Relaxed crystal structures

SnV2O5 (P63/mmc), relaxed in r2SCAN+U+rVV10:
{"group": "P6_3/mmc", "cell": {"a": 3.434, "c": 17.417}, "sites": [["Sn", "2b", 0, 0, 0.25], ["V", "4f", "1/3", "2/3", 0.0728], ["O", "2c", "1/3", "2/3", 0.25], ["O", "4e", 0, 0, 0.1374], ["O", "4f", "1/3", "2/3", 0.5419]]}

SnV2O5 (C2/c), relaxed in r2SCAN+U+rVV10:
{"group": "C2/c", "cell": {"a": 10.124, "b": 5.311, "c": 7.108, "beta": 111.4}, "sites": [["Sn", "4b", 0, 0.5, 0], ["V", "8f", 0.1301, -0.0048, 0.2197], ["O", "4e", 0, 0.2999, 0.25], ["O", "8f", 0.0779, 0.8462, 0.4432], ["O", "8f", 0.1921, 0.3478, 0.6643]]}

SnV2O5 (C2/c), relaxed in r2SCAN+U+rVV10:
{"group": "C2/c", "cell": {"a": 12.692, "b": 4.944, "c": 5.598, "beta": 101.33}, "sites": [["Sn", "4d", 0.25, 0.25, 0.5], ["V", "8f", 0.9418, 0.2425, 0.4329], ["O", "4e", 0, 0.9495, 0.25], ["O", "8f", 0.9069, 0.4089, 0.0767], ["O", "8f", 0.8013, 0.0874, 0.3418]]}

SnV2O5 (Pmmn), relaxed in r2SCAN+U+rVV10:
{"group": "Pmmn", "origin": 2, "cell": {"a": 3.729, "b": 11.348, "c": 4.687}, "sites": [["Sn", "2a", 0.25, 0.25, 0.195], ["V", "4e", 0.25, 0.5884, 0.3647], ["O", "2b", 0.25, 0.75, 0.5155], ["O", "4e", 0.25, 0.078, 0.4918], ["O", "4e", 0.25, 0.5984, 0.0202]]}

SnV2O5 (Cc), relaxed in r2SCAN+U+rVV10:
{"group": "Cc", "cell": {"a": 10.32, "b": 5.213, "c": 7.128, "beta": 111.81}, "sites": [["Sn", "4a", 0.135, -0.0005, 0.217], ["V", "4a", 0.8714, -0.0005, 0.2732], ["V", "4a", 0.0006, 0.5047, -0.0107], ["O", "4a", 1.0056, 0.3082, 0.2426], ["O", "4a", 0.0816, 0.8394, 0.4379], ["O", "4a", 0.923, 0.1502, 0.5491], ["O", "4a", 0.1892, 0.3532, 0.6488], ["O", "4a", 0.8201, 0.6537, 0.3436]]}

SnV2O5 (P21/c), relaxed in r2SCAN+U+rVV10:
{"group": "P2_1/c", "cell": {"a": 9.636, "b": 5.144, "c": 7.488, "beta": 112.1}, "sites": [["Sn", "4e", 0.3551, 0.7505, 0.7212], ["V", "4e", 0.0279, 0.2479, 0.1063], ["V", "4e", 0.2608, 0.2531, 0.4783], ["O", "4e", 0.0502, 0.1143, 0.8599], ["O", "4e", 0.1529, 0.5581, 0.0486], ["O", "4e", 0.2412, 0.0902, 0.2246], ["O", "4e", 0.3438, 0.5838, 0.461], ["O", "4e", 0.4427, 0.0758, 0.6446]]}

SnV2O5 (Cmcm), relaxed in r2SCAN+U+rVV10:
{"group": "Cmcm", "cell": {"a": 3.778, "b": 10.009, "c": 10.287}, "sites": [["Sn", "4c", 0, 0.1882, 0.25], ["V", "8f", 0, 0.1364, 0.5582], ["O", "4c", 0, 0.767, 0.25], ["O", "8f", 0, 0.046, 0.1133], ["O", "8f", 0, 0.3043, 0.0721]]}

SnV2O5 (Cmcm), relaxed in r2SCAN+U:
{"group": "Cmcm", "cell": {"a": 3.786, "b": 10.037, "c": 10.309}, "sites": [["Sn", "4c", 0, 0.1878, 0.25], ["V", "8f", 0, 0.1364, 0.558], ["O", "4c", 0, 0.7664, 0.25], ["O", "8f", 0, 0.046, 0.1131], ["O", "8f", 0, 0.3039, 0.0723]]}

SnV2O5 (C2/c), relaxed in r2SCAN+U:
{"group": "C2/c", "cell": {"a": 12.726, "b": 4.957, "c": 5.613, "beta": 101.42}, "sites": [["Sn", "4d", 0.25, 0.25, 0.5], ["V", "8f", 0.9418, 0.2424, 0.4326], ["O", "4e", 0, 0.9502, 0.25], ["O", "8f", 0.9068, 0.409, 0.0766], ["O", "8f", 0.8015, 0.0868, 0.3411]]}

SnV2O5 (P21/c), relaxed in r2SCAN+U+rVV10:
{"group": "P2_1/c", "cell": {"a": 25.278, "b": 4.943, "c": 5.519, "beta": 89.9}, "sites": [["Sn", "4e", 0.052, 0, 0.1619], ["Sn", "4e", 0.1558, 0.5019, 0.9878], ["V", "4e", 0.2518, -0.0004, 0.8334], ["V", "4e", 0.309, 0.4995, 0.9057], ["V", "4e", 0.3981, -0.0024, 0.7514], ["V", "4e", 0.4564, 0.4983, 0.8273], ["O", "4e", 0.0219, 0.1791, 0.8564], ["O", "4e", 0.0816, 0.6769, 0.969], ["O", "4e", 0.1265, 0.1766, 0.179], ["O", "4e", 0.1837, 0.6691, 0.3018], ["O", "4e", 0.2323, 0.1625, 0.4951], ["O", "4e", 0.2834, 0.6954, 0.6237], ["O", "4e", 0.3242, 0.1548, 0.7475], ["O", "4e", 0.383, 0.6529, 0.9089], ["O", "4e", 0.4256, 0.1947, 0.0319], ["O", "4e", 0.4728, 0.6588, 0.1692]]}
